Relaxed structures from a DFT study of O at the (11-23)[1-100] symmetric tilt grain boundary in hcp Ru

They can include metastable forms and reference structures, such as a clean host or a free molecule. Learned potentials proposed many of the starting structures, and made any amorphous part.

A slab (ORu155, net moment 1.2 μB), relaxed in r2SCAN with the first 21 atoms held:
156
Lattice="7.0255 -5.8839 0 7.0255 5.8839 0 0 0 37.92" pbc="T T F"
Ru 7.97 -4.627 17.519
Ru 5.629 1.257 17.519
Ru 10.313 1.257 17.519
Ru 7.13 -2.144 17.993
Ru 4.789 3.74 17.993
Ru 9.473 3.74 17.993
Ru 3.472 0.247 18.628
Ru 8.156 0.247 18.628
Ru 12.84 0.247 18.628
Ru 4.683 -3.158 19.201
Ru 9.366 -3.158 19.201
Ru 7.024 2.726 19.201
Ru 1.205 0.25 19.782
Ru 5.889 0.25 19.782
Ru 10.573 0.25 19.782
Ru 6.915 -2.14 20.409
Ru 4.573 3.744 20.409
Ru 9.257 3.744 20.409
Ru 6.074 -4.626 20.891
Ru 3.732 1.258 20.891
Ru 8.415 1.258 20.891
Ru 7.197 -2.757 6.491
Ru 4.855 3.127 6.49
Ru 9.539 3.127 6.49
Ru 3.278 -0.302 6.942
Ru 7.962 -0.302 6.942
Ru 12.645 -0.302 6.942
Ru 4.871 -3.677 7.36
Ru 9.554 -3.677 7.36
Ru 7.213 2.206 7.36
Ru 5.604 -1.213 7.78
Ru 10.288 -1.213 7.78
Ru 7.946 4.671 7.78
Ru 7.22 -4.615 8.256
Ru 4.878 1.268 8.256
Ru 9.561 1.268 8.256
Ru 3.307 -2.156 8.79
Ru 7.99 -2.156 8.79
Ru 5.649 3.728 8.79
Ru 2.5 0.327 9.254
Ru 7.184 0.327 9.254
Ru 11.867 0.327 9.254
Ru 5.635 -3.074 9.742
Ru 10.319 -3.075 9.742
Ru 7.977 2.809 9.742
Ru 4.867 -0.603 10.242
Ru 9.55 -0.603 10.242
Ru 7.208 5.281 10.241
Ru 7.973 -4.013 10.745
Ru 5.631 1.87 10.745
Ru 10.315 1.87 10.745
Ru 2.511 -1.544 11.229
Ru 7.194 -1.544 11.229
Ru 11.878 -1.544 11.229
Ru 3.299 0.929 11.701
Ru 7.982 0.928 11.701
Ru 12.666 0.928 11.701
Ru 4.856 -2.475 12.198
Ru 9.539 -2.475 12.198
Ru 7.197 3.408 12.198
Ru 0.956 0.013 12.697
Ru 5.64 0.013 12.697
Ru 10.324 0.013 12.697
Ru 7.192 -3.4 13.188
Ru 4.851 2.484 13.188
Ru 9.534 2.484 13.188
Ru 3.294 -0.925 13.671
Ru 7.978 -0.925 13.671
Ru 12.661 -0.926 13.671
Ru 2.52 1.546 14.162
Ru 7.204 1.546 14.162
Ru 11.887 1.546 14.162
Ru 5.639 -1.873 14.659
Ru 10.322 -1.873 14.658
Ru 7.981 4.011 14.659
Ru 7.189 -5.273 15.127
Ru 4.847 0.611 15.127
Ru 9.531 0.611 15.127
Ru 7.988 -2.779 15.607
Ru 5.646 3.105 15.606
Ru 10.33 3.105 15.607
Ru 2.513 -0.326 16.122
Ru 7.196 -0.327 16.122
Ru 11.88 -0.327 16.122
Ru 5.647 -3.752 16.642
Ru 3.306 2.132 16.641
Ru 7.989 2.132 16.642
Ru 4.848 -1.285 17.17
Ru 9.532 -1.285 17.17
Ru 7.19 4.598 17.17
Ru 4.514 -1.284 21.236
Ru 9.197 -1.284 21.237
Ru 6.857 4.6 21.235
Ru 8.396 -3.752 21.763
Ru 6.055 2.134 21.765
Ru 10.738 2.129 21.765
Ru 2.167 -0.33 22.29
Ru 6.85 -0.325 22.284
Ru 11.532 -0.325 22.288
Ru 6.06 -2.778 22.796
Ru 3.718 3.106 22.797
Ru 8.401 3.109 22.796
Ru 6.856 -5.274 23.283
Ru 4.516 0.611 23.284
Ru 9.2 0.614 23.28
Ru 3.726 -1.865 23.746
Ru 8.407 -1.869 23.749
Ru 6.065 4.015 23.747
Ru 2.161 1.55 24.237
Ru 6.846 1.552 24.241
Ru 11.528 1.551 24.235
Ru 1.385 -0.915 24.735
Ru 6.071 -0.917 24.732
Ru 10.75 -0.931 24.741
Ru 6.85 -3.39 25.219
Ru 4.512 2.49 25.22
Ru 9.197 2.484 25.221
Ru 3.724 0.005 25.715
Ru 8.408 0.009 25.716
Ru 13.094 0.004 25.716
Ru 4.513 -2.477 26.206
Ru 9.193 -2.471 26.222
Ru 6.848 3.405 26.214
Ru 1.375 0.936 26.676
Ru 6.067 0.923 26.689
Ru 10.752 0.934 26.685
Ru 2.155 -1.531 27.191
Ru 6.858 -1.543 27.184
Ru 11.529 -1.537 27.184
Ru 6.079 -4.005 27.671
Ru 3.747 1.875 27.678
Ru 8.41 1.881 27.673
Ru 4.508 -0.593 28.167
Ru 9.195 -0.602 28.173
Ru 6.848 5.291 28.187
Ru 3.719 -3.09 28.638
Ru 8.428 -3.053 28.691
Ru 6.061 2.808 28.674
Ru 2.203 0.329 29.037
Ru 6.837 0.33 29.135
Ru 11.559 0.327 29.115
Ru 10.737 -2.133 29.631
Ru 6.098 -2.142 29.655
Ru 8.432 3.772 29.698
Ru 6.81 -4.642 30.149
Ru 4.477 1.244 30.139
Ru 9.169 1.295 30.127
Ru 8.428 -1.147 30.532
Ru 3.765 -1.206 30.591
Ru 6.065 4.657 30.57
Ru 4.486 -3.69 30.95
Ru 6.869 2.176 30.977
Ru 1.458 -0.081 31.312
Ru 10.74 -0.265 31.406
Ru 6.16 -0.291 31.454
O 3.382 0.363 31.764

A slab (ORu155, net moment 0.4 μB), relaxed in r2SCAN with the first 21 atoms held:
156
Lattice="7.0255 -5.8839 0 7.0255 5.8839 0 0 0 37.92" pbc="T T F"
Ru 7.97 -4.627 17.519
Ru 5.629 1.257 17.519
Ru 10.313 1.257 17.519
Ru 7.13 -2.144 17.993
Ru 4.789 3.74 17.993
Ru 9.473 3.74 17.993
Ru 3.472 0.247 18.628
Ru 8.156 0.247 18.628
Ru 12.84 0.247 18.628
Ru 4.683 -3.158 19.201
Ru 9.366 -3.158 19.201
Ru 7.024 2.726 19.201
Ru 1.205 0.25 19.782
Ru 5.889 0.25 19.782
Ru 10.573 0.25 19.782
Ru 6.915 -2.14 20.409
Ru 4.573 3.744 20.409
Ru 9.257 3.744 20.409
Ru 6.074 -4.626 20.891
Ru 3.732 1.258 20.891
Ru 8.415 1.258 20.891
Ru 7.197 -2.757 6.491
Ru 4.855 3.127 6.49
Ru 9.539 3.127 6.49
Ru 3.278 -0.302 6.942
Ru 7.962 -0.302 6.942
Ru 12.645 -0.302 6.942
Ru 4.871 -3.678 7.36
Ru 9.554 -3.677 7.36
Ru 7.213 2.206 7.36
Ru 5.604 -1.213 7.78
Ru 10.288 -1.213 7.78
Ru 7.946 4.671 7.78
Ru 7.219 -4.616 8.256
Ru 4.878 1.268 8.256
Ru 9.562 1.268 8.256
Ru 3.307 -2.156 8.79
Ru 7.99 -2.156 8.79
Ru 5.649 3.727 8.79
Ru 2.5 0.327 9.254
Ru 7.184 0.327 9.254
Ru 11.867 0.327 9.254
Ru 5.635 -3.075 9.742
Ru 10.319 -3.075 9.742
Ru 7.977 2.809 9.742
Ru 4.867 -0.603 10.242
Ru 9.55 -0.603 10.242
Ru 7.209 5.281 10.242
Ru 7.973 -4.014 10.745
Ru 5.631 1.87 10.745
Ru 10.315 1.87 10.745
Ru 2.511 -1.544 11.229
Ru 7.195 -1.544 11.229
Ru 11.878 -1.544 11.229
Ru 3.299 0.928 11.701
Ru 7.982 0.928 11.701
Ru 12.666 0.928 11.701
Ru 4.856 -2.476 12.198
Ru 9.539 -2.476 12.198
Ru 7.197 3.408 12.198
Ru 0.956 0.013 12.697
Ru 5.64 0.013 12.697
Ru 10.324 0.012 12.697
Ru 7.192 -3.4 13.188
Ru 4.85 2.484 13.188
Ru 9.534 2.484 13.188
Ru 3.294 -0.925 13.671
Ru 7.978 -0.925 13.671
Ru 12.661 -0.926 13.671
Ru 2.52 1.545 14.162
Ru 7.204 1.546 14.162
Ru 11.887 1.545 14.162
Ru 5.639 -1.873 14.659
Ru 10.322 -1.873 14.659
Ru 7.981 4.011 14.659
Ru 7.189 -5.273 15.127
Ru 4.847 0.611 15.127
Ru 9.531 0.611 15.127
Ru 7.988 -2.779 15.607
Ru 5.646 3.105 15.607
Ru 10.33 3.105 15.607
Ru 2.513 -0.327 16.122
Ru 7.196 -0.327 16.122
Ru 11.88 -0.327 16.122
Ru 5.647 -3.753 16.641
Ru 3.305 2.131 16.642
Ru 7.989 2.131 16.642
Ru 4.848 -1.286 17.171
Ru 9.532 -1.286 17.17
Ru 7.19 4.598 17.17
Ru 4.512 -1.283 21.235
Ru 9.198 -1.284 21.236
Ru 6.855 4.6 21.235
Ru 8.397 -3.75 21.764
Ru 6.055 2.133 21.764
Ru 10.738 2.132 21.764
Ru 2.164 -0.324 22.284
Ru 6.848 -0.325 22.288
Ru 11.532 -0.325 22.284
Ru 6.059 -2.78 22.801
Ru 3.718 3.104 22.798
Ru 8.402 3.104 22.799
Ru 6.856 -5.271 23.281
Ru 4.516 0.608 23.286
Ru 9.197 0.61 23.284
Ru 3.722 -1.867 23.745
Ru 8.409 -1.869 23.746
Ru 6.065 4.018 23.745
Ru 2.159 1.55 24.237
Ru 6.842 1.552 24.241
Ru 11.525 1.555 24.235
Ru 1.382 -0.918 24.726
Ru 6.071 -0.912 24.741
Ru 10.751 -0.919 24.726
Ru 6.854 -3.384 25.222
Ru 4.513 2.482 25.223
Ru 9.192 2.488 25.221
Ru 3.723 0.003 25.717
Ru 8.4 0.006 25.723
Ru 13.089 0.003 25.712
Ru 4.514 -2.479 26.204
Ru 9.188 -2.472 26.204
Ru 6.848 3.407 26.21
Ru 1.383 0.937 26.687
Ru 6.072 0.928 26.711
Ru 10.746 0.935 26.674
Ru 2.161 -1.54 27.172
Ru 6.839 -1.534 27.205
Ru 11.526 -1.53 27.167
Ru 6.078 -4.007 27.666
Ru 3.73 1.875 27.666
Ru 8.396 1.861 27.671
Ru 4.49 -0.585 28.191
Ru 9.203 -0.604 28.173
Ru 6.848 5.292 28.154
Ru 3.739 -3.061 28.638
Ru 8.408 -3.079 28.651
Ru 6.065 2.793 28.653
Ru 2.162 0.342 29.117
Ru 11.549 0.324 29.107
Ru 6.819 0.339 29.245
Ru 10.801 -2.145 29.633
Ru 8.459 3.752 29.642
Ru 6.06 -2.146 29.715
Ru 6.807 -4.605 30.132
Ru 4.454 1.307 30.06
Ru 9.198 1.301 30.109
Ru 6.072 4.699 30.549
Ru 3.646 -1.265 30.551
Ru 8.498 -1.196 30.562
Ru 9.166 -3.712 30.968
O 6.644 -0.738 31.016
Ru 11.484 2.142 30.96
Ru 6.867 2.294 30.976
Ru 1.375 -0.256 31.429
Ru 10.763 -0.316 31.406
